Relaxed structures from a DFT study of gaseous SeO(OH); name: hydroxooxoselenium

They can include metastable forms and fragments. An ion may have rearranged or come apart. Learned potentials proposed many of the starting structures.

The neutral form of SeO(OH) (1 H, 2 O and 1 Se atoms, doublet), relaxed in ωB97X-D3(BJ):
4
pbc="F F F"
Se 0.439 -0.461 -0.848
O 1.193 -0.892 0.519
O -0.861 0.629 -0.315
H -0.77 0.724 0.644

The cation of SeO(OH) (1 H, 2 O and 1 Se atoms, charge +1, singlet), relaxed in ωB97X-D3(BJ):
4
pbc="F F F"
Se 0.476 -0.502 -0.739
O 1.204 -0.887 0.589
O -0.777 0.57 -0.395
H -0.903 0.819 0.545

The anion of SeO(OH) (1 H, 2 O and 1 Se atoms, charge -1, singlet), relaxed in ωB97X-D3(BJ):
4
pbc="F F F"
Se 0.262 -0.649 -0.766
O 1.474 -0.882 0.383
O -0.628 0.906 -0.201
H -1.108 0.625 0.584
